Relaxed crystal structures

Gd2Ru3Ge5 (Ibam), relaxed in r2SCAN:
{"group": "Ibam", "cell": {"a": 9.852, "b": 12.428, "c": 5.782}, "sites": [["Gd", "8j", 0.2311, 0.3619, 0], ["Ru", "4a", 0, 0, 0.25], ["Ru", "8j", 0.0925, 0.6466, 0], ["Ge", "4b", 0.5, 0, 0.25], ["Ge", "8g", 0, 0.2085, 0.25], ["Ge", "8j", 0.1731, 0.0895, 0]]}

Ce2Rh3Ge5 (Ibam), relaxed in r2SCAN:
{"group": "Ibam", "cell": {"a": 10.116, "b": 12.013, "c": 6.057}, "sites": [["Ce", "8j", 0.231, 0.3671, 0], ["Rh", "4a", 0, 0, 0.25], ["Rh", "8j", 0.1077, 0.6409, 0], ["Ge", "4b", 0.5, 0, 0.25], ["Ge", "8g", 0, 0.2235, 0.25], ["Ge", "8j", 0.158, 0.1002, 0]]}

Th2Rh3Ge5 (Ibam), relaxed in r2SCAN:
{"group": "Ibam", "cell": {"a": 10.1, "b": 11.924, "c": 6.137}, "sites": [["Th", "8j", 0.231, 0.3666, 0], ["Rh", "4a", 0, 0, 0.25], ["Rh", "8j", 0.11, 0.6401, 0], ["Ge", "4b", 0.5, 0, 0.25], ["Ge", "8g", 0, 0.2256, 0.25], ["Ge", "8j", 0.1552, 0.1015, 0]]}

Lu2Rh3Ge5 (C2/c), relaxed in r2SCAN:
{"group": "C2/c", "cell": {"a": 11.213, "b": 12.038, "c": 5.795, "beta": 117.75}, "sites": [["Lu", "8f", 0.2285, 0.3593, 0.2329], ["Rh", "4e", 0, -0.0021, 0.25], ["Rh", "8f", 0.0985, 0.6431, 0.1236], ["Ge", "4e", 0, 0.4878, 0.25], ["Ge", "4e", 0, 0.2211, 0.25], ["Ge", "4e", 0, 0.7929, 0.25], ["Ge", "8f", 0.1702, 0.0942, 0.1681]]}

La2Pt3Ge5 (P4/nmm), relaxed in r2SCAN:
{"group": "P4/nmm", "origin": 1, "cell": {"a": 4.464, "c": 19.98}, "sites": [["La", "2c", 0, 0.5, 0.8745], ["La", "2c", 0, 0.5, 0.3805], ["Pt", "2c", 0, 0.5, 0.059], ["Pt", "2c", 0, 0.5, 0.6918], ["Pt", "2b", 0, 0, 0.5], ["Ge", "2a", 0, 0, 0], ["Ge", "2c", 0, 0.5, 0.1807], ["Ge", "2c", 0, 0.5, 0.5652], ["Ge", "4f", 0, 0, 0.2527]]}

La2Pt3Ge5 (Cmc21), relaxed in r2SCAN:
{"group": "Cmc2_1", "cell": {"a": 4.422, "b": 25.321, "c": 7.005}, "sites": [["La", "4a", 0, 0.5212, 0.99], ["La", "4a", 0, 0.1766, 0.4933], ["Pt", "4a", 0, 0.0601, 0.7072], ["Pt", "4a", 0, 0.607, 0.2625], ["Pt", "4a", 0, 0.22, -0.0315], ["Ge", "4a", 0, 0.0526, 0.3297], ["Ge", "4a", 0, 0.6002, 0.6319], ["Ge", "4a", 0, 0.1199, 0.0175], ["Ge", "4a", 0, 0.7043, 0.1786], ["Ge", "4a", 0, 0.7096, 0.7735]]}
